Relaxed surfaces of MgS (P4)

Miller indices refer to the conventional cell with roughly a = 11.6 Å, c = 10.4 Å. A slab's termination, or an adsorbate's site, needn't be the most stable one. Unless it was free, the lattice is the bulk crystal's, which may come from another functional.

A (001) slab (39 Mg and 39 S atoms), relaxed in r2SCAN with the first 39 atoms held:
78
Lattice="11.6521 0 0 0 11.6521 0 0 0 22.2485" pbc="T T F"
Mg 9.091 1.272 9.734
Mg 1.272 2.561 9.734
Mg 10.38 9.091 9.734
Mg 2.561 10.38 9.734
Mg 5.826 0 9.768
S 3.423 1.151 9.788
S 6.89 2.357 9.815
S 10.501 3.423 9.788
Mg 4.63 3.526 9.775
Mg 8.126 4.63 9.775
S 2.357 4.762 9.815
Mg 0 5.826 9.768
S 5.826 5.826 9.791
S 9.295 6.89 9.815
Mg 3.526 7.022 9.775
Mg 7.022 8.126 9.775
S 1.151 8.229 9.788
S 4.762 9.295 9.815
S 8.229 10.501 9.788
S 9.368 1.135 12.295
S 1.135 2.284 12.295
S 10.517 9.368 12.295
S 2.284 10.517 12.295
S 5.826 0 12.368
Mg 3.48 1.164 12.386
Mg 6.978 2.328 12.407
S 4.636 3.498 12.382
Mg 10.488 3.48 12.386
S 8.154 4.636 12.382
Mg 2.328 4.674 12.407
S 0 5.826 12.368
Mg 5.826 5.826 12.387
S 3.498 7.016 12.382
Mg 9.324 6.978 12.407
Mg 1.164 8.172 12.386
S 7.016 8.154 12.382
Mg 4.674 9.324 12.407
Mg 8.172 10.488 12.386
Mg 0 0 12.66
S 5.826 0 7.184
Mg 3.394 1.113 7.249
S 9.199 1.24 7.226
S 1.24 2.453 7.226
Mg 10.539 3.394 7.249
S 4.681 3.491 7.163
S 8.161 4.681 7.163
S 0 5.826 7.184
S 3.491 6.971 7.163
S 6.971 8.161 7.163
Mg 1.113 8.258 7.249
S 10.412 9.199 7.226
S 2.453 10.412 7.226
Mg 8.258 10.539 7.249
Mg 6.97 2.333 7.253
Mg 2.333 4.682 7.253
Mg 5.826 5.826 7.267
Mg 9.32 6.97 7.253
Mg 4.682 9.32 7.253
Mg 5.826 0 14.85
Mg 9.303 1.171 14.852
Mg 1.171 2.349 14.852
Mg 4.656 3.5 14.855
Mg 8.152 4.656 14.855
Mg 0 5.826 14.85
Mg 3.5 6.996 14.855
Mg 6.996 8.152 14.855
Mg 10.481 9.303 14.852
Mg 2.349 10.481 14.852
S 3.476 1.164 15.027
S 6.994 2.315 15.039
S 10.488 3.476 15.027
S 2.315 4.658 15.039
S 9.337 6.994 15.039
S 1.164 8.176 15.027
S 4.658 9.337 15.039
S 8.176 10.488 15.027
S 0 0 15.139
S 5.826 5.826 15.059

A (001) slab (39 Mg and 39 S atoms), relaxed in r2SCAN with the first 39 atoms held:
78
Lattice="11.6521 0 0 0 11.6521 0 0 0 22.237" pbc="T T F"
S 3.485 1.161 9.836
S 7.001 2.318 9.822
S 10.491 3.485 9.836
S 2.318 4.651 9.822
S 5.826 5.826 9.838
S 9.335 7.001 9.822
S 1.161 8.167 9.836
S 4.651 9.335 9.822
S 8.167 10.491 9.836
S 0 0 9.915
Mg 5.826 0 9.862
Mg 4.655 3.492 9.854
Mg 8.16 4.655 9.854
Mg 0 5.826 9.862
Mg 3.492 6.997 9.854
Mg 6.997 8.16 9.854
Mg 9.366 1.143 9.954
Mg 1.143 2.286 9.954
Mg 10.509 9.366 9.954
Mg 2.286 10.509 9.954
Mg 3.425 1.135 12.443
Mg 6.991 2.324 12.422
Mg 10.517 3.425 12.443
S 4.673 3.49 12.447
Mg 2.324 4.661 12.422
S 8.162 4.673 12.447
Mg 5.826 5.826 12.44
S 3.49 6.979 12.447
Mg 9.328 6.991 12.422
Mg 1.135 8.227 12.443
S 6.979 8.162 12.447
Mg 4.661 9.328 12.422
Mg 8.227 10.517 12.443
S 5.826 0 12.459
S 9.245 1.21 12.504
S 1.21 2.407 12.504
S 0 5.826 12.459
S 10.443 9.245 12.504
S 2.407 10.443 12.504
S 5.826 0 7.196
S 9.318 1.17 7.207
S 1.17 2.334 7.207
S 4.667 3.493 7.199
S 8.159 4.667 7.199
S 0 5.826 7.196
S 3.493 6.986 7.199
S 6.986 8.159 7.199
S 10.482 9.318 7.207
S 2.334 10.482 7.207
Mg 3.477 1.155 7.336
Mg 7.007 2.321 7.328
Mg 10.497 3.477 7.336
Mg 2.321 4.645 7.328
Mg 5.826 5.826 7.328
Mg 9.332 7.007 7.328
Mg 1.155 8.175 7.336
Mg 4.645 9.332 7.328
Mg 8.175 10.497 7.336
Mg 0 0 7.448
Mg 5.826 0 14.936
Mg 9.021 1.296 14.879
Mg 1.296 2.631 14.879
Mg 4.621 3.554 14.926
Mg 8.098 4.621 14.926
Mg 0 5.826 14.936
Mg 3.554 7.032 14.926
Mg 7.032 8.098 14.926
Mg 10.356 9.021 14.879
Mg 2.631 10.356 14.879
S 5.826 5.826 15.121
S 3.314 1.126 15.213
S 6.837 2.348 15.235
S 10.526 3.314 15.213
S 2.348 4.815 15.235
S 9.304 6.837 15.235
S 1.126 8.338 15.213
S 4.815 9.304 15.235
S 8.338 10.526 15.213

A (120) slab (78 Mg and 78 S atoms), relaxed in r2SCAN with the first 78 atoms held:
156
Lattice="10.3968 0 0 0 26.055 0 0 0 22.493" pbc="T T F"
S 2.627 5.232 9.918
Mg 5.219 0.011 10.028
S 2.627 0.102 10.041
Mg 2.587 2.647 10.006
S 5.194 2.629 10.029
Mg 7.801 2.609 10.026
S 10.394 2.592 10.019
Mg 5.219 5.219 10.009
S 7.769 5.218 10.034
Mg 10.369 5.216 10.023
S 0.009 7.816 10.02
Mg 2.58 7.816 10.02
S 5.18 7.816 10.02
Mg 7.809 7.816 10.02
Mg 5.219 10.414 10.031
S 7.769 10.415 10.005
Mg 10.369 10.417 10.017
Mg 2.587 12.986 10.034
S 5.194 13.004 10.011
Mg 7.801 13.024 10.014
S 10.394 13.041 10.02
S 2.627 15.531 9.999
Mg 5.219 15.622 10.012
S 7.769 15.648 10.013
Mg 10.369 15.636 10.015
Mg 2.546 17.984 10.013
S 0.055 18.15 10.025
S 5.107 18.293 10.014
Mg 7.901 18.289 10.02
Mg 5.472 20.844 10.02
S 7.862 20.844 10.02
S 5.107 23.394 10.026
Mg 7.901 23.399 10.02
S 0.055 23.538 10.015
Mg 2.546 23.704 10.027
S 7.769 26.04 10.027
Mg 10.369 26.052 10.025
S 2.627 10.401 10.122
Mg 2.546 5.218 12.371
S 0.055 5.206 12.537
S 0.009 0 12.625
Mg 2.58 0 12.625
S 5.18 0 12.625
Mg 7.809 0 12.625
Mg 5.198 2.619 12.633
S 7.783 2.613 12.634
Mg 5.198 7.808 12.639
S 7.783 7.808 12.633
S 5.194 10.413 12.648
Mg 7.801 10.416 12.629
S 10.394 10.422 12.612
S 2.603 13.027 12.625
Mg 5.199 13.027 12.625
S 7.785 13.027 12.625
Mg 10.387 13.027 12.625
Mg 2.587 15.619 12.584
S 5.194 15.642 12.602
Mg 7.801 15.639 12.622
S 10.394 15.633 12.639
Mg 5.198 18.247 12.612
S 7.783 18.247 12.618
S 2.6 18.284 12.567
Mg 10.39 18.297 12.576
S 5.107 20.838 12.57
Mg 7.901 20.844 12.575
S 2.6 23.391 12.58
Mg 5.198 23.436 12.617
S 7.783 23.442 12.617
Mg 10.39 23.4 12.567
S 2.6 2.664 12.671
Mg 10.39 2.655 12.684
S 5.107 5.217 12.68
Mg 7.901 5.211 12.676
S 2.6 7.771 12.684
Mg 10.39 7.758 12.675
Mg 2.587 10.436 12.666
S 0.055 20.849 12.714
Mg 2.546 20.837 12.88
S 0.061 20.847 6.906
Mg 2.532 20.847 7.179
S 0.005 -0.001 7.33
S 2.605 2.616 7.338
S 5.206 5.218 7.323
S 2.59 7.83 7.349
S 0.005 15.63 7.324
S 5.186 15.651 7.348
S 7.785 2.596 7.371
Mg 2.599 5.221 7.443
S 10.384 5.205 7.352
S 7.8 7.821 7.362
S 0.001 10.432 7.385
S 5.191 10.415 7.362
S 2.601 12.999 7.366
S 7.789 13.032 7.356
S 2.592 18.278 7.442
S 7.791 18.27 7.387
S 5.067 20.846 7.434
S 7.787 23.421 7.39
S 5.186 26.037 7.37
Mg 2.58 0.032 7.518
Mg 5.199 2.608 7.525
Mg 10.388 2.588 7.523
Mg 7.793 5.21 7.521
Mg 5.198 7.817 7.52
Mg 10.392 7.816 7.525
Mg 7.79 10.421 7.513
Mg 5.196 13.021 7.52
Mg 10.393 13.042 7.515
Mg 2.581 15.596 7.498
Mg 7.811 15.644 7.513
Mg 5.205 18.257 7.544
Mg 8.005 20.847 7.546
Mg 0.004 23.352 7.547
S 2.596 23.415 7.454
Mg 7.812 26.045 7.526
Mg 2.602 10.413 7.574
Mg 0.004 18.344 7.552
Mg 5.205 23.434 7.552
Mg 2.55 2.243 15.116
Mg 8.036 2.685 15.149
Mg 5.503 5.211 15.111
Mg 2.551 8.178 15.131
Mg 5.222 10.444 15.141
Mg 10.366 10.464 15.129
Mg 7.789 13.036 15.125
Mg 2.61 13.112 15.115
Mg 5.213 15.648 15.104
Mg 10.38 15.653 15.122
Mg 2.588 18.221 15.116
Mg 7.806 18.239 15.113
Mg 5.226 20.831 15.109
Mg 10.368 20.834 15.149
Mg 2.598 23.376 15.122
Mg 7.796 23.442 15.114
Mg 5.221 26.03 15.121
Mg 10.367 26.007 15.128
Mg 8.031 7.737 15.15
S 7.74 0.05 15.277
S 0.112 2.423 15.327
S 4.994 2.726 15.349
S 7.859 5.21 15.26
S 0.109 7.995 15.315
S 7.747 10.373 15.292
S 2.66 10.593 15.309
S 10.373 13.036 15.293
S 5.223 13.072 15.284
S 2.599 15.655 15.256
S 7.796 15.654 15.278
S 0.01 18.229 15.297
S 5.184 18.238 15.259
S 7.78 20.826 15.262
S 5.219 23.409 15.261
S 10.376 23.453 15.305
S 2.666 25.88 15.266
S 4.998 7.693 15.359
S 2.623 20.829 15.41

A (110) slab (78 Mg and 78 S atoms), relaxed in r2SCAN with the first 87 atoms held:
156
Lattice="10.3968 0 0 0 16.4786 0 0 0 32.4422" pbc="T T F"
Mg 5.198 6.602 12.116
S 7.783 6.596 12.114
Mg 5.219 14.82 12.111
S 7.769 14.829 12.087
Mg 10.369 14.827 12.099
S 2.6 6.633 12.165
Mg 10.39 6.62 12.175
S 2.627 14.778 12.194
Mg 2.546 9.151 12.689
S 0.055 9.086 12.842
Mg 2.587 0.781 12.928
S 5.194 0.805 12.912
Mg 7.801 0.822 12.921
S 10.394 0.837 12.932
Mg 7.901 9.048 12.975
S 5.107 9.051 12.982
S 2.627 3.206 13.699
Mg 5.219 3.288 13.741
S 7.769 3.312 13.749
Mg 10.369 3.3 13.747
S 2.6 11.473 13.793
Mg 5.198 11.523 13.762
S 7.783 11.525 13.756
Mg 10.39 11.464 13.78
Mg 2.546 5.529 14.488
S 0.055 5.682 14.552
S 5.107 5.822 14.587
Mg 7.901 5.815 14.591
Mg 2.587 14.007 14.619
S 5.194 13.991 14.594
Mg 7.801 14 14.577
S 10.394 14.012 14.563
S 2.603 0 15.399
Mg 5.199 0 15.399
S 7.785 0 15.399
Mg 10.387 0 15.399
Mg 5.472 8.239 15.399
S 7.862 8.239 15.399
Mg 2.587 2.472 16.18
S 5.194 2.488 16.204
Mg 7.801 2.479 16.222
S 10.394 2.467 16.236
S 5.107 10.657 16.211
Mg 7.901 10.663 16.208
S 0.055 10.797 16.246
Mg 2.546 10.95 16.311
S 2.6 5.005 17.006
Mg 5.198 4.956 17.037
S 7.783 4.954 17.043
Mg 10.39 5.015 17.019
S 7.769 13.167 17.049
Mg 5.219 13.191 17.058
Mg 10.369 13.179 17.051
S 2.627 13.273 17.1
S 5.107 7.427 17.817
Mg 7.901 7.431 17.823
S 10.394 15.642 17.866
Mg 2.587 15.698 17.871
S 5.194 15.674 17.887
Mg 7.801 15.656 17.878
S 0.055 7.392 17.957
Mg 2.546 7.328 18.11
S 2.627 1.7 18.605
S 2.6 9.846 18.633
Mg 10.39 9.859 18.624
S 7.769 1.65 18.711
Mg 5.219 1.659 18.687
Mg 10.369 1.652 18.699
Mg 5.198 9.877 18.683
S 7.783 9.883 18.685
S 0.009 4.12 19.519
Mg 2.58 4.12 19.519
S 5.18 4.12 19.519
Mg 7.809 4.12 19.519
S 0.009 12.359 19.519
Mg 2.58 12.359 19.519
S 5.18 12.359 19.519
Mg 7.809 12.359 19.519
S 7.769 6.589 20.327
Mg 10.369 6.587 20.339
S 2.627 6.539 20.433
Mg 5.219 6.581 20.351
Mg 5.198 14.841 20.355
S 7.783 14.835 20.353
S 2.6 14.872 20.405
Mg 10.39 14.859 20.414
Mg 2.546 0.911 20.928
S 7.845 0.197 7.148
Mg 5.605 0.387 7.581
S 4.921 2.644 7.857
S 0.138 2.76 7.94
Mg 8.098 2.49 8.042
Mg 2.517 2.881 8.249
S 7.748 4.965 8.739
S 2.643 5.209 8.844
Mg 5.212 5.009 8.963
Mg 10.377 5.023 8.954
S 4.931 15.68 9.527
Mg 8.134 15.946 9.466
S 5.223 7.486 9.623
S 10.367 7.477 9.563
S 0.138 15.695 9.699
Mg 7.799 7.417 9.754
Mg 2.587 7.496 9.766
Mg 2.522 15.837 9.97
Mg 0.033 1.683 10.329
S 2.625 9.96 10.284
Mg 5.146 1.673 10.423
S 7.774 9.917 10.425
S 7.761 1.711 10.472
S 2.59 1.76 10.501
Mg 10.359 9.88 10.548
Mg 5.228 9.87 10.589
Mg 7.8 4.173 11.234
S 5.186 4.13 11.317
Mg 2.582 4.228 11.27
S 10.393 4.151 11.314
S 0.011 12.333 11.274
S 5.179 12.331 11.282
Mg 2.584 12.252 11.418
Mg 7.804 12.263 11.411
Mg 7.759 0.927 21.054
S 0.004 9.045 21.119
S 5.184 9.027 21.109
S 5.18 0.857 21.18
S 10.376 0.856 21.167
Mg 2.587 8.972 21.231
Mg 7.8 8.984 21.189
Mg 5.179 3.304 21.872
Mg 10.391 3.32 21.872
S 2.596 11.427 21.903
S 7.791 11.425 21.907
S 2.582 3.245 22.04
S 7.794 3.274 22.047
Mg 5.195 11.478 21.988
Mg 10.391 11.478 21.982
Mg 7.787 5.753 22.703
Mg 2.595 5.714 22.765
Mg 7.788 13.722 22.849
S 5.2 13.935 22.806
S 10.385 13.939 22.818
S 5.199 5.682 22.89
S 10.383 5.7 22.867
Mg 2.6 13.739 22.851
Mg 5.193 8.151 23.473
Mg 10.389 8.163 23.468
S 2.595 8.129 23.7
S 7.79 8.139 23.668
Mg 2.593 10.631 24.331
Mg 7.793 10.63 24.325
S 5.192 10.483 24.47
S 10.392 10.487 24.481
Mg 5.195 12.859 24.985
Mg 10.389 12.858 24.994
S 2.596 12.995 25.261
S 7.79 12.99 25.267
